Ti3NbSi2 (Fmm2)

Ti3NbSi2 was derived from Ti2Si (I4/mcm; itself a constructed crystal) by replacing 25% of the Ti by Nb in an ordered pattern.

How was it computed?
r2SCAN: meta-GGA DFT (VASP), gave the structure
HSE06: hybrid DFT (VASP), at the r2SCAN geometry
PBEsol: plane-wave DFT (VASP), relaxed for itself
PET-OMat-S: machine-learned potential, relaxed for itself

Computing times, on virtual CPUs of a shared Intel Xeon server
Method | k-points | One run
r2SCAN (VASP) | 9×9×9 | not given
r2SCAN (GPAW) | 9×9×9 | 5 min on 8 CPUs
PBEsol (VASP) | 9×9×9 | not given
mBEEF (VASP) | 9×9×9 | not given
HSE06 (VASP) | 8×8×8 | not given
PET-OMat-S | n/a | under 1 s on 1 CPU
One run is the wall time to compute the 6-atom cell from scratch, at fixed geometry with those k-points, plus any analysis of its bands, orbitals and charges, which differs between methods. HSE06 (VASP) takes its exact exchange from every second k-point along each axis.

HSE06 tends to make a metal's bands too wide and its moments too large, so a GGA is often nearer to measurement. The density of states is a broadened average over interpolated bands, and can be 20% or more from the value at the Fermi level itself.

Where are the atoms?
data_Ti3NbSi2
_symmetry_space_group_name_H-M 'Fmm2'
_symmetry_Int_Tables_number 42
_cell_length_a 4.975
_cell_length_b 8.666
_cell_length_c 8.697
_cell_angle_alpha 90
_cell_angle_beta 90
_cell_angle_gamma 90
loop_
_atom_site_label
_atom_site_fract_x
_atom_site_fract_y
_atom_site_fract_z
Si1 0.25 0.25 0.249
Nb1 0 0 0.346
Ti1 0 0 0.6561
Ti2 0 0.3426 0.4999

What does the calculation predict?
Formation energy (eV/atom): r2SCAN gives −0.722, PBEsol gives −0.733, PET-OMat-S gives −0.679
Volume per atom (Å³): r2SCAN gives 15.62, PBEsol gives 15.29, PET-OMat-S gives 15.83
Bulk modulus (GPa): PET-OMat-S gives 152
Density of states within 0.4 eV of E_F (states/eV per atom): r2SCAN gives 0.55, HSE06 gives 0.41, PBEsol gives 0.60

It has no band gap in r2SCAN, and the states at the Fermi level are mainly Ti d. It has none in HSE06 either.

What is known of its stability?
At 0 K, PET-OMat-S finds no imaginary vibration in a supercell of 48 atoms. Its r2SCAN energy of mixing from Ti2Si and Nb2Si in the I4/mcm structure is −22 meV/atom.